Relaxed point defects in Li2BeSi2Te2Se4 (Fdd2)

Each is one defect in a periodic cell, named by the atoms that it adds and removes. Nearby atoms may have rearranged, and its site needn't be the most stable one. Unless it was free, the lattice is the bulk crystal's, which may come from another functional.

Li in place of one Te atom (Be6Li13Se24Si12Te11, charge +2, atomic moments summing to 0.5 μB), loosely relaxed in r2SCAN:
66
Lattice="0 0 -10.0993 0 12.6199 -5.0496 12.6853 0 -5.0496" pbc="T T T"
Li 10.843 10.587 -17.801
Se 10.801 8.246 -16.675
Se 6.555 12.541 -16.493
Si 12.663 8.336 -15.361
Be 8.524 12.616 -15.307
Li 8.751 8.412 -15.102
Li 12.054 4.332 -14.776
Te 12.665 10.605 -14.227
Se 0.293 10.718 -14.205
Se 12.411 1.873 -14.113
Te 4.301 10.357 -14.061
Se 4.437 6.443 -14.04
Se 8.649 10.779 -14.021
Se 8.341 6.144 -13.933
Be 6.38 6.369 -12.952
Si 10.5 1.915 -12.847
Li 6.144 2.06 -12.794
Si 2.093 10.599 -12.819
Si 10.584 10.672 -12.799
Li 6.793 10.729 -12.198
Te 10.533 4.194 -11.708
Te 2.099 8.347 -11.687
Te 10.569 8.401 -11.68
Te 1.954 4.16 -11.561
Se 6.074 4.402 -11.622
Se 6.564 8.171 -11.592
Se 10.387 0.134 -11.487
Se 10.842 12.471 -11.455
Se 2.185 12.358 -11.425
Si 4.124 4.808 -10.659
Si 12.684 4.381 -10.341
Si 8.448 8.304 -10.301
Li 4.382 0.211 -10.132
Li 4.522 8.484 -10.06
Li 8.067 4.324 -9.866
Te 8.372 10.663 -9.287
Se 8.341 1.898 -9.082
Se 4.436 10.869 -9.1
Se 4.074 6.137 -8.924
Se 12.576 6.11 -8.911
Se 0.142 6.57 -8.918
Se 8.665 6.573 -8.889
Be 2.056 6.353 -7.856
Be 10.619 6.361 -7.821
Si 6.302 10.74 -7.793
Li 10.422 2.096 -7.596
Li 2.346 10.604 -7.585
Se 5.489 0.385 -7.167
Li 1.35 1.962 -7.153
Si 7.176 1.857 -7.109
Te 6.388 4.264 -6.796
Te 6.361 8.441 -6.703
Se 1.859 4.445 -6.639
Se 10.351 4.493 -6.559
Se 2.36 8.203 -6.597
Be 4.155 0.073 -5.379
Si 8.434 4.455 -5.311
Si 4.238 8.224 -5.313
Li 3.993 4.299 -5.217
Li 0.295 8.324 -5.06
Te 8.428 2.075 -4.315
Te 0.067 2.064 -4.196
Se 4.039 1.963 -4.121
Si 2.194 1.982 -2.802
Se 2.087 0.279 -1.288
Be 0.06 0.012 -0.218

Li in place of one Te atom (Be6Li13Se24Si12Te11, charge -2, atomic moments summing to 0.5 μB), loosely relaxed in r2SCAN:
66
Lattice="0 0 -10.0993 0 12.6199 -5.0496 12.6853 0 -5.0496" pbc="T T T"
Li 10.907 10.575 -17.699
Se 10.822 8.197 -16.651
Se 6.51 12.477 -16.504
Li 12.474 4.336 -15.258
Li 8.72 8.337 -15.149
Se 8.774 10.752 -14.166
Se 12.445 1.98 -14.127
Te 4.222 10.476 -14.144
Se 0.29 10.844 -14.13
Se 8.243 6.079 -14.026
Se 4.437 6.456 -14.028
Si 10.527 2.027 -12.876
Si 10.673 10.696 -12.886
Be 6.335 6.238 -12.842
Si 2.107 10.763 -12.651
Li 6.157 2.155 -12.61
Li 6.668 10.64 -12.577
Te 2.106 4.378 -11.853
Te 2.098 8.149 -11.787
Te 10.623 8.455 -11.682
Te 10.492 4.242 -11.643
Se 6.596 8.203 -11.643
Se 10.413 0.205 -11.546
Se 6.036 4.438 -11.525
Se 10.87 12.479 -11.512
Be 8.504 0.043 -10.382
Si 12.644 4.384 -10.298
Si 0.072 8.197 -10.341
Si 8.462 8.307 -10.333
Si 4.099 4.058 -10.144
Li 4.455 8.266 -10.099
Li 7.987 4.213 -9.945
Li 3.836 1.439 -9.267
Te 0.112 10.549 -9.26
Te 8.451 10.546 -9.154
Se 8.273 1.819 -9.102
Se 4.406 10.8 -9.132
Se 8.627 6.528 -8.969
Se 3.97 6.066 -8.925
Se 12.444 6.16 -8.948
Se 0.098 6.498 -8.861
Si 6.156 1.72 -8.004
Be 2.095 6.316 -7.843
Be 10.532 6.33 -7.825
Si 6.283 10.71 -7.805
Li 10.256 2.055 -7.605
Li 2.43 10.655 -7.459
Se 2.838 0.329 -6.989
Li 1.079 1.999 -6.907
Te 6.321 4.133 -6.863
Te 6.316 8.418 -6.715
Se 10.309 4.446 -6.591
Se 1.837 4.452 -6.537
Se 2.34 8.207 -6.539
Se 6.421 0.194 -6.249
Be 4.406 0.114 -5.376
Si 8.353 4.337 -5.373
Si 4.236 8.266 -5.25
Li 4.034 4.254 -5.156
Li 0.389 8.435 -4.9
Te 0.034 2.072 -4.166
Te 8.457 2.074 -4.214
Se 4.072 1.937 -4.006
Si 2.174 2.09 -2.732
Se 2.094 0.361 -1.221
Be 0.086 0.074 -0.219

Li in place of one Si atom (Be6Li13Se24Si11Te12, charge -3), relaxed in r2SCAN:
66
Lattice="0 0 -10.0993 0 12.6199 -5.0496 12.6853 0 -5.0496" pbc="T T T"
Li 10.858 10.513 -17.821
Se 10.804 8.197 -16.679
Se 6.598 12.405 -16.48
Li 12.419 4.279 -15.198
Li 8.712 8.335 -15.114
Se 12.475 1.899 -14.211
Te 4.27 10.554 -14.246
Se 0.282 10.738 -14.213
Se 8.743 10.75 -14.176
Se 4.393 6.526 -13.922
Se 8.339 6.158 -13.838
Si 10.564 1.946 -12.941
Si 2.136 10.676 -12.86
Be 6.35 6.319 -12.85
Si 10.565 10.661 -12.832
Li 6.037 2.02 -12.559
Li 6.686 10.712 -12.515
Te 10.608 4.221 -11.809
Te 2.056 4.295 -11.824
Se 10.495 0.103 -11.658
Te 2.102 8.389 -11.747
Te 10.589 8.41 -11.668
Se 6.033 4.45 -11.615
Se 6.573 8.221 -11.609
Se 10.726 12.441 -11.461
Se 2.265 12.393 -11.442
Be 8.633 0.1 -10.408
Si 12.67 4.33 -10.358
Si 4.126 4.274 -10.309
Si 0.001 8.276 -10.321
Si 8.444 8.264 -10.3
Be 4.289 12.492 -10.336
Li 8.121 4.145 -10.113
Li 4.511 8.376 -10.078
Se 8.427 1.88 -9.28
Te 4.165 2.141 -9.162
Te 12.643 2.081 -9.206
Te 0.023 10.525 -9.155
Te 8.422 10.501 -9.159
Se 3.984 6.15 -9.013
Se 12.447 6.12 -8.987
Se 8.619 6.459 -8.978
Se 0.163 6.508 -8.933
Se 4.367 10.673 -8.942
Li 6.495 1.923 -7.794
Be 2.123 6.288 -7.833
Be 10.536 6.275 -7.831
Li 1.903 2.036 -7.654
Si 6.309 10.64 -7.736
Li 10.174 2.088 -7.618
Li 2.356 10.53 -7.449
Te 6.371 4.414 -6.692
Te 6.345 8.333 -6.677
Se 1.905 4.418 -6.546
Se 10.309 4.48 -6.51
Se 2.339 8.144 -6.517
Se 6.107 0.099 -6.273
Be 12.681 0.032 -5.358
Si 8.337 4.467 -5.275
Si 4.247 8.262 -5.24
Li 4.12 4.241 -5.089
Li 0.291 8.341 -5.024
Te 8.432 2.121 -4.222
Se 3.971 1.828 -4.045
Si 2.096 1.996 -2.777
Se 1.89 0.193 -1.432

Li in place of one Si atom (Be6Li13Se24Si11Te12, charge -2, atomic moments summing to 0.6 μB), loosely relaxed in r2SCAN:
66
Lattice="0 0 -10.0993 0 12.6199 -5.0496 12.6853 0 -5.0496" pbc="T T T"
Li 10.83 10.517 -17.883
Se 10.813 8.209 -16.688
Se 6.608 12.415 -16.47
Li 12.373 4.29 -15.172
Li 8.729 8.34 -15.112
Te 4.264 10.531 -14.263
Se 12.461 1.899 -14.216
Se 0.292 10.728 -14.22
Se 8.745 10.756 -14.157
Se 8.315 6.144 -13.861
Se 4.38 6.506 -13.924
Si 10.554 1.929 -12.947
Be 6.334 6.303 -12.853
Si 2.136 10.656 -12.862
Si 10.583 10.655 -12.833
Li 6.674 10.642 -12.56
Li 6.064 2.027 -12.541
Te 10.605 4.211 -11.82
Se 10.497 0.089 -11.667
Te 2.097 4.245 -11.736
Te 2.112 8.383 -11.737
Te 10.578 8.406 -11.668
Se 6.052 4.436 -11.584
Se 6.553 8.204 -11.618
Se 10.756 12.432 -11.456
Se 2.221 12.387 -11.44
Be 8.649 0.089 -10.403
Si 12.666 4.306 -10.352
Si 4.179 4.277 -10.252
Si 0.006 8.289 -10.32
Si 8.429 8.28 -10.319
Be 4.187 12.521 -10.306
Li 8.166 4.172 -10.107
Li 4.51 8.377 -10.058
Se 8.486 1.893 -9.296
Te 12.667 2.054 -9.201
Te 0.036 10.537 -9.152
Te 8.367 10.576 -9.25
Te 4.196 2.081 -9.126
Se 4.001 6.139 -8.966
Se 12.474 6.083 -8.961
Se 8.622 6.496 -8.969
Se 4.363 10.705 -8.951
Se 0.158 6.514 -8.937
Li 6.657 2.01 -7.766
Be 2.107 6.282 -7.828
Be 10.547 6.289 -7.835
Si 6.304 10.663 -7.737
Li 1.856 2.034 -7.627
Li 10.224 2.076 -7.615
Li 2.358 10.547 -7.42
Te 6.342 4.455 -6.703
Te 6.342 8.357 -6.684
Se 1.893 4.409 -6.551
Se 5.905 0.122 -6.489
Se 10.291 4.48 -6.53
Se 2.342 8.143 -6.531
Si 8.332 4.454 -5.291
Si 4.243 8.237 -5.249
Li 4.09 4.251 -5.1
Li 0.3 8.313 -5.011
Te 8.4 2.115 -4.216
Se 3.991 1.855 -4.036
Si 2.11 1.99 -2.766
Se 1.945 0.22 -1.375
Be 0.017 0.024 -0.294

Be in place of one Se atom (Be7Li12Se23Si12Te12, charge +2), loosely relaxed in r2SCAN:
66
Lattice="0 0 -10.0993 0 12.6199 -5.0496 12.6853 0 -5.0496" pbc="T T T"
Li 10.925 10.583 -17.816
Se 10.876 8.279 -16.691
Be 8.784 12.236 -15.763
Li 12.447 4.423 -15.245
Li 8.868 8.383 -15.141
Te 4.28 10.547 -14.301
Se 12.432 1.985 -14.238
Se 0.332 10.753 -14.197
Se 8.75 10.807 -14.14
Se 8.448 6.103 -14.004
Se 4.547 6.485 -14.032
Be 6.559 6.768 -13.279
Li 6.141 2.015 -13.013
Si 10.559 2.04 -12.909
Si 2.183 10.624 -12.862
Si 10.681 10.649 -12.873
Li 6.613 10.605 -12.652
Te 2.194 4.293 -11.798
Te 2.193 8.345 -11.754
Te 10.581 8.382 -11.759
Te 10.405 4.187 -11.557
Se 6.576 8.211 -11.617
Se 6.776 0.015 -11.482
Se 10.637 0.213 -11.54
Se 2.304 12.336 -11.412
Se 10.76 12.339 -11.388
Se 6.152 3.755 -11.127
Si 0.077 8.325 -10.35
Si 12.619 4.38 -10.303
Si 8.491 8.373 -10.344
Si 4.092 4.131 -10.151
Be 6.04 1.766 -10.103
Li 4.497 8.33 -10.024
Li 8.039 4.277 -9.463
Te 0.085 10.6 -9.221
Te 8.418 10.657 -9.195
Se 4.427 10.803 -8.994
Te 3.857 1.967 -8.875
Se 4.044 6.014 -8.919
Se 12.568 6.151 -8.923
Se 0.151 6.573 -8.932
Se 8.682 6.65 -8.926
Si 6.299 1.849 -7.882
Be 2.094 6.282 -7.862
Be 10.636 6.431 -7.869
Si 6.312 10.687 -7.767
Li 2.366 10.577 -7.462
Li 1.395 1.934 -7.201
Li 11.03 2.108 -6.964
Te 6.365 4.218 -6.799
Se 10.323 4.501 -6.705
Te 6.395 8.442 -6.663
Se 1.773 4.422 -6.601
Se 2.392 8.146 -6.587
Se 6.186 0.155 -6.384
Si 8.463 4.374 -5.389
Be 4.248 -0.001 -5.31
Si 4.257 8.271 -5.297
Li 3.923 4.297 -5.184
Li 0.31 8.356 -5.087
Te 8.516 2.088 -4.307
Te 0.015 2.072 -4.167
Se 3.982 1.916 -4.148
Si 2.145 2 -2.788
Se 1.98 0.251 -1.383
Be 0.054 0.013 -0.271

Be in place of one Se atom (Be7Li12Se23Si12Te12, charge -2), loosely relaxed in r2SCAN:
66
Lattice="0 0 -10.0993 0 12.6199 -5.0496 12.6853 0 -5.0496" pbc="T T T"
Li 10.77 10.466 -17.562
Se 10.716 8.101 -16.634
Se 6.563 12.361 -16.498
Li 12.462 4.12 -15.411
Be 8.526 12.613 -15.433
Li 8.818 8.365 -15.065
Si 12.449 8.283 -14.986
Te 4.039 10.547 -14.373
Te 8.457 2.106 -14.177
Se 8.936 10.792 -14.188
Se 12.458 1.893 -14.14
Se 8.247 6.098 -14.051
Se 0.119 10.755 -14.034
Se 4.354 6.502 -13.934
Be 6.338 6.305 -12.915
Li 6.673 10.571 -12.928
Si 10.617 2.04 -12.798
Si 2.012 10.598 -12.766
Si 10.759 10.88 -12.734
Li 6.083 2.009 -12.589
Te 2.192 4.131 -11.887
Te 10.654 8.444 -11.905
Te 10.568 4.308 -11.673
Se 6.615 8.235 -11.722
Se 6.134 4.43 -11.635
Se 10.434 0.211 -11.484
Te 1.975 8.442 -11.535
Se 2.391 12.456 -11.525
Se 10.443 12.459 -11.165
Si 4.218 4.335 -10.38
Si 8.531 8.301 -10.436
Be 4.32 12.565 -10.403
Li 4.447 8.351 -10.2
Li 8.195 4.266 -10.105
Te 4.174 2.043 -9.26
Te 8.452 10.518 -9.185
Se 8.212 1.87 -9.142
Se 0.262 6.169 -9.091
Se 4.076 6.087 -8.977
Se 8.629 6.529 -9.05
Se 4.459 10.711 -9.038
Se 12.511 6.236 -8.909
Te 0.377 11.291 -8.719
Si 6.319 1.892 -7.858
Be 2.088 6.175 -7.906
Be 10.535 6.348 -7.867
Si 6.363 10.577 -7.779
Li 10.339 1.949 -7.586
Li 1.774 2.061 -7.521
Li 2.614 10.491 -7.234
Te 6.319 4.168 -6.716
Se 10.274 4.384 -6.669
Se 2.314 8.068 -6.602
Te 6.347 8.338 -6.602
Se 6.24 0.082 -6.518
Se 1.913 4.414 -6.505
Si 8.441 4.309 -5.312
Si 4.174 8.218 -5.28
Be 12.513 0.007 -5.23
Si 0.009 4.449 -5.218
Li 0.226 8.432 -5.074
Li 3.951 4.248 -4.984
Te 0.046 2.15 -4.188
Se 4.154 1.834 -4.15
Si 2.26 1.765 -2.805
Be 0.976 0.223 -1.949

Be in place of one Se atom (Be7Li12Se23Si12Te12, charge -4), relaxed in r2SCAN:
66
Lattice="0 0 -10.0993 0 12.6199 -5.0496 12.6853 0 -5.0496" pbc="T T T"
Li 10.785 10.496 -17.597
Se 10.776 8.117 -16.682
Se 6.557 12.498 -16.444
Li 12.477 4.125 -15.499
Li 8.775 8.324 -15.194
Si 12.467 8.295 -14.985
Te 4.047 10.503 -14.486
Se 8.978 10.763 -14.264
Se 12.396 1.928 -14.19
Se 0.139 10.749 -14.09
Se 8.359 6.19 -13.851
Se 4.361 6.49 -13.839
Li 6.673 10.404 -13.085
Si 10.507 2.086 -12.9
Be 6.379 6.315 -12.84
Si 2.029 10.579 -12.817
Si 10.752 10.869 -12.754
Li 6.116 2.046 -12.68
Te 2.25 4.083 -11.892
Te 10.633 8.496 -11.812
Se 6.105 12.277 -11.654
Se 10.383 0.251 -11.594
Te 10.516 4.301 -11.647
Se 6.172 4.413 -11.58
Se 6.583 8.245 -11.637
Te 1.997 8.42 -11.575
Se 2.342 12.421 -11.558
Se 10.432 12.453 -11.195
Be 8.531 0.069 -10.35
Si 8.503 8.376 -10.367
Be 4.32 12.45 -10.436
Si 4.251 4.219 -10.314
Si 12.684 4.381 -10.284
Li 4.442 8.413 -10.125
Li 8.124 4.156 -9.918
Te 4.322 2.055 -9.078
Se 3.986 6.083 -9.058
Se 0.2 6.151 -9.106
Se 8.677 6.53 -9.111
Te 8.401 10.566 -9.075
Se 8.26 1.801 -9.004
Se 12.533 6.186 -8.933
Se 4.398 10.729 -8.932
Te 0.394 11.255 -8.69
Be 2.041 6.115 -7.931
Be 10.554 6.357 -7.886
Li 1.842 2.031 -7.679
Si 6.294 10.637 -7.633
Li 10.289 2.022 -7.508
Si 6.491 1.846 -7.369
Li 2.592 10.41 -7.156
Te 6.336 4.858 -6.783
Te 6.329 8.208 -6.72
Se 10.247 4.492 -6.633
Se 2.3 7.966 -6.586
Se 1.898 4.351 -6.531
Be 12.508 0.042 -5.29
Si 8.318 4.562 -5.342
Si 4.204 8.118 -5.294
Li 4.097 4.298 -5.118
Li 0.234 8.402 -5.06
Se 4.175 1.825 -4.261
Te 8.377 2.199 -4.273
Te 0.04 2.115 -4.154
Si 2.318 1.742 -2.852
Be 1.041 0.22 -1.958

Be in place of one Se atom (Be7Li12Se23Si12Te12, charge +1, atomic moments summing to 0.6 μB), loosely relaxed in r2SCAN:
66
Lattice="0 0 -10.0993 0 12.6199 -5.0496 12.6853 0 -5.0496" pbc="T T T"
Li 10.873 10.574 -17.858
Se 10.856 8.276 -16.696
Be 8.784 12.377 -15.692
Li 12.438 4.415 -15.289
Li 8.749 8.413 -15.244
Te 4.307 10.522 -14.357
Se 12.429 1.991 -14.262
Se 0.321 10.746 -14.208
Se 8.777 10.822 -14.15
Se 8.47 6.14 -13.986
Se 4.524 6.475 -13.954
Be 6.562 6.754 -13.26
Li 6.152 2.017 -12.882
Si 10.566 2.034 -12.911
Si 2.199 10.615 -12.914
Si 10.691 10.642 -12.882
Li 6.632 10.653 -12.672
Te 2.202 4.249 -11.798
Te 2.165 8.336 -11.797
Te 10.601 8.377 -11.772
Se 10.652 0.199 -11.572
Se 6.609 8.236 -11.646
Te 10.406 4.168 -11.542
Se 2.32 12.344 -11.487
Se 10.762 12.33 -11.388
Se 6.808 0.204 -11.277
Se 6.174 3.915 -11.109
Si 0.067 8.324 -10.367
Si 8.512 8.401 -10.351
Be 4.252 12.565 -10.387
Si 12.613 4.364 -10.289
Be 6.27 1.919 -10.051
Si 4.107 4.163 -10.142
Li 4.51 8.283 -10.108
Li 8.008 4.264 -9.369
Te 0.099 10.587 -9.227
Te 8.373 10.626 -9.163
Se 4.376 10.676 -9.157
Se 0.147 6.558 -8.963
Se 8.708 6.633 -8.976
Te 3.91 2.01 -8.88
Se 3.999 6.046 -8.922
Se 12.568 6.133 -8.903
Be 10.628 6.429 -7.869
Si 6.309 1.964 -7.826
Be 2.068 6.294 -7.839
Si 6.208 10.552 -7.766
Li 2.422 10.542 -7.519
Li 1.46 1.959 -7.287
Li 10.976 2.097 -6.992
Te 6.331 8.206 -6.774
Te 6.316 4.289 -6.697
Se 10.28 4.497 -6.708
Se 1.773 4.419 -6.576
Se 2.361 8.129 -6.547
Se 6.2 0.202 -6.397
Si 8.445 4.395 -5.343
Si 4.279 8.208 -5.31
Li 3.9 4.274 -5.086
Li 0.288 8.349 -5.07
Te 8.491 2.096 -4.278
Se 4.013 1.856 -4.117
Te 0.038 2.068 -4.144
Si 2.171 1.955 -2.775
Se 1.99 0.206 -1.377
Be 0.055 0.002 -0.283

Be in place of one Se atom (Be7Li12Se23Si12Te12, charge -1, atomic moments summing to 0.5 μB), loosely relaxed in r2SCAN:
66
Lattice="0 0 -10.0993 0 12.6199 -5.0496 12.6853 0 -5.0496" pbc="T T T"
Li 10.794 10.468 -17.639
Se 10.728 8.108 -16.704
Se 6.58 12.359 -16.498
Be 8.538 12.605 -15.433
Li 12.429 4.201 -15.35
Li 8.844 8.346 -15.095
Si 12.47 8.344 -15.087
Te 4.088 10.558 -14.383
Te 8.451 2.094 -14.182
Se 8.942 10.776 -14.179
Se 12.475 1.922 -14.107
Se 0.186 10.748 -14.118
Se 8.267 6.09 -14.038
Se 4.382 6.495 -13.946
Be 6.35 6.297 -12.913
Li 6.677 10.575 -12.891
Si 10.594 2.015 -12.803
Si 2.066 10.613 -12.791
Si 10.743 10.823 -12.723
Li 6.076 2.001 -12.569
Te 2.155 4.2 -11.846
Te 10.649 8.426 -11.823
Te 10.579 4.278 -11.694
Se 6.606 8.223 -11.717
Se 6.116 4.422 -11.642
Te 1.988 8.427 -11.616
Se 10.453 0.186 -11.494
Se 2.355 12.444 -11.504
Se 10.485 12.526 -11.245
Si 4.214 4.347 -10.369
Si 8.502 8.278 -10.422
Be 4.288 12.559 -10.379
Li 4.444 8.351 -10.207
Li 8.178 4.246 -10.138
Te 4.175 2.053 -9.258
Te 8.45 10.5 -9.201
Se 8.193 1.862 -9.148
Se 0.249 6.271 -9.062
Se 8.61 6.491 -9.065
Se 4.084 6.1 -8.971
Se 4.454 10.706 -9.027
Se 12.5 6.183 -8.916
Te 0.381 11.17 -8.631
Be 2.1 6.208 -7.909
Be 10.516 6.324 -7.892
Si 6.311 1.894 -7.843
Si 6.369 10.581 -7.779
Li 10.313 2.02 -7.662
Li 1.828 2.062 -7.507
Li 2.681 10.499 -7.157
Te 6.306 4.168 -6.698
Se 10.28 4.39 -6.656
Se 2.346 8.073 -6.59
Te 6.378 8.332 -6.615
Se 6.212 0.094 -6.492
Se 1.911 4.416 -6.523
Si 8.44 4.308 -5.308
Si 4.211 8.211 -5.284
Si 0.016 4.416 -5.237
Be 12.396 0.014 -5.111
Li 0.271 8.373 -5.063
Li 3.941 4.236 -4.975
Te 0.064 2.102 -4.204
Se 4.106 1.819 -4.092
Si 2.233 1.845 -2.738
Be 0.838 0.299 -2.035

Be in place of one Te atom (Be7Li12Se24Si12Te11, charge +2), loosely relaxed in r2SCAN:
66
Lattice="0 0 -10.0993 0 12.6199 -5.0496 12.6853 0 -5.0496" pbc="T T T"
Li 10.864 10.599 -17.732
Se 10.859 8.227 -16.646
Se 6.516 12.478 -16.491
Li 12.267 4.304 -15.143
Li 8.803 8.369 -15.063
Te 4.289 10.491 -14.264
Se 0.336 10.712 -14.165
Se 12.431 1.95 -14.069
Se 8.229 6.017 -14.065
Se 8.777 10.804 -14.075
Se 4.402 6.473 -14.01
Si 10.482 1.992 -12.859
Be 6.328 6.271 -12.932
Li 6.164 2.032 -12.779
Si 2.194 10.596 -12.833
Si 10.681 10.677 -12.806
Li 6.686 10.555 -12.581
Te 2.061 4.444 -11.756
Te 10.509 4.251 -11.67
Te 2.191 8.348 -11.668
Te 10.591 8.382 -11.719
Se 6.094 4.351 -11.644
Se 6.573 8.128 -11.624
Se 10.384 0.216 -11.481
Se 2.351 12.428 -11.55
Se 11.013 12.472 -11.45
Se 2.443 0.669 -11.032
Si 4.197 4.248 -10.401
Be 8.464 0.044 -10.342
Si 12.667 4.271 -10.295
Si 0.058 8.295 -10.293
Si 8.46 8.302 -10.337
Be 0.117 0.049 -10.128
Li 8.109 4.322 -10.033
Be 4.033 1.867 -9.855
Li 4.604 8.326 -9.93
Te 8.413 10.628 -9.271
Se 8.074 1.909 -9.166
Te 0.111 10.561 -9.139
Se 4.422 10.795 -9.067
Se 4.024 5.931 -8.938
Se 0.154 6.495 -8.936
Se 8.694 6.555 -8.934
Se 12.581 6.019 -8.848
Si 6.022 1.958 -8.123
Be 2.063 6.236 -7.843
Be 10.591 6.337 -7.782
Si 6.322 10.71 -7.799
Li 10.096 1.971 -7.52
Li 2.525 10.684 -7.278
Li 1.217 1.928 -6.979
Te 6.194 4.214 -6.851
Te 6.403 8.405 -6.715
Se 6.011 0.246 -6.614
Se 1.844 4.378 -6.567
Se 10.265 4.41 -6.649
Se 2.397 8.14 -6.625
Si 8.352 4.279 -5.404
Be 4.213 0.016 -5.331
Si 4.272 8.22 -5.326
Li 3.957 4.297 -5.128
Li 0.353 8.275 -5.055
Te 8.437 2.001 -4.295
Se 4.02 1.949 -4.107
Te 0.044 1.975 -4.096
Si 2.219 2.153 -2.743

Be in place of one Te atom (Be7Li12Se24Si12Te11, charge +4), loosely relaxed in r2SCAN:
66
Lattice="0 0 -10.0993 0 12.6199 -5.0496 12.6853 0 -5.0496" pbc="T T T"
Li 10.929 10.598 -17.505
Se 10.879 8.151 -16.599
Se 6.27 12.552 -16.554
Be 4.225 12.156 -15.801
Li 12.25 4.287 -15.089
Li 8.818 8.509 -15.075
Te 12.625 10.587 -14.353
Se 12.355 1.843 -14.174
Se 0.257 10.618 -14.113
Se 8.276 6.218 -13.985
Se 4.48 6.61 -13.993
Te 4.331 10.524 -14.046
Se 8.609 10.902 -14.043
Si 10.443 2.016 -12.913
Si 10.578 10.675 -12.869
Li 6.177 2.192 -12.797
Be 6.365 6.399 -12.813
Si 2.082 10.641 -12.762
Li 6.914 10.858 -12.105
Te 10.651 4.284 -11.775
Te 10.552 8.388 -11.777
Te 2.228 8.356 -11.661
Se 6.278 4.424 -11.596
Se 6.57 8.246 -11.561
Se 10.142 0.268 -11.523
Se 10.925 12.42 -11.487
Se 2.1 12.453 -11.44
Te 2.422 3.982 -11.205
Si 0.091 8.254 -10.29
Si 8.474 8.341 -10.309
Be 8.321 0.163 -10.249
Li 8.395 4.464 -10.199
Si 4.711 3.891 -10.033
Li 4.648 8.328 -9.88
Te 8.478 10.722 -9.286
Se 4.497 10.885 -9.348
Se 8.084 2.127 -9.203
Se 12.617 6.075 -8.854
Se 0.406 6.454 -8.938
Se 8.673 6.616 -8.88
Se 4.42 5.732 -8.563
Si 5.982 2.426 -8.379
Si 6.291 10.742 -7.969
Li 2.35 10.511 -7.899
Be 10.644 6.371 -7.848
Be 2.214 6.232 -7.651
Li 1.397 2.022 -7.333
Li 9.856 1.96 -7.281
Se 5.695 0.65 -7.001
Te 5.898 4.383 -6.683
Se 10.236 4.464 -6.679
Te 6.403 8.519 -6.74
Se 2.441 8.221 -6.625
Se 1.909 4.358 -6.475
Be 4.068 0.229 -5.501
Si 8.427 4.56 -5.353
Si 4.303 8.333 -5.325
Si 0.02 4.292 -5.175
Li 0.302 8.25 -5.112
Be 0.018 12.495 -5.139
Li 3.555 4.408 -4.608
Te 8.348 2.167 -4.418
Se 4.05 1.967 -4.08
Te 0.051 2.072 -3.883
Si 2.298 1.969 -2.654
Se 2.216 0.065 -1.294

Be in place of one Te atom (Be7Li12Se24Si12Te11, charge -2), loosely relaxed in r2SCAN:
66
Lattice="0 0 -10.0993 0 12.6199 -5.0496 12.6853 0 -5.0496" pbc="T T T"
Li 10.822 10.55 -17.616
Se 10.775 8.187 -16.527
Se 6.444 12.439 -16.498
Li 12.517 4.234 -15.207
Li 8.709 8.398 -15.062
Te 4.168 10.493 -14.262
Se 0.169 10.735 -14.172
Se 8.711 10.779 -14.117
Se 12.401 1.891 -14.029
Se 8.371 6.125 -14.028
Se 4.454 6.456 -13.963
Be 6.437 6.254 -12.954
Si 2.04 10.642 -12.868
Li 6.084 2.028 -12.765
Si 10.471 2 -12.792
Si 10.592 10.685 -12.81
Li 6.617 10.631 -12.665
Te 2.182 4.243 -11.805
Se 6.202 4.379 -11.773
Se 6.69 8.208 -11.753
Te 2.05 8.375 -11.785
Te 10.621 8.41 -11.691
Se 10.297 0.168 -11.465
Te 10.412 4.163 -11.547
Se 2.296 12.408 -11.516
Se 10.75 12.472 -11.449
Li 4.527 8.588 -10.468
Si 4.366 4.37 -10.374
Be 8.383 0.046 -10.333
Si 8.473 8.272 -10.327
Be 4.2 12.566 -10.339
Si 0.021 8.204 -10.24
Li 8.041 4.222 -10.03
Se 4.21 6.429 -9.394
Te 12.659 2.084 -9.2
Te 8.426 10.538 -9.18
Se 8.019 1.856 -9.051
Te 0.042 10.512 -9.146
Se 4.394 10.701 -9.03
Se 12.362 6.192 -8.869
Se 0.32 6.415 -8.89
Se 8.568 6.525 -8.921
Be 4.289 3.087 -8.617
Be 2.488 6.093 -8.113
Si 6.01 1.917 -7.846
Be 10.502 6.343 -7.771
Si 6.305 10.645 -7.766
Li 10.203 2.041 -7.683
Se 2.772 3.962 -7.398
Li 2.372 10.499 -7.377
Li 1.222 2.054 -6.908
Te 6.345 4.21 -6.606
Se 10.363 4.417 -6.594
Se 2.409 7.932 -6.585
Te 6.367 8.392 -6.626
Se 6.105 0.151 -6.385
Si 0.107 4.513 -5.36
Si 8.487 4.342 -5.302
Si 4.237 8.195 -5.262
Li 3.868 4.221 -5.122
Li 0.355 8.271 -5.018
Te 8.453 2.047 -4.225
Se 3.928 1.82 -4.056
Si 2.054 1.946 -2.729
Se 1.985 0.238 -1.228
Be -0.001 0.047 -0.215
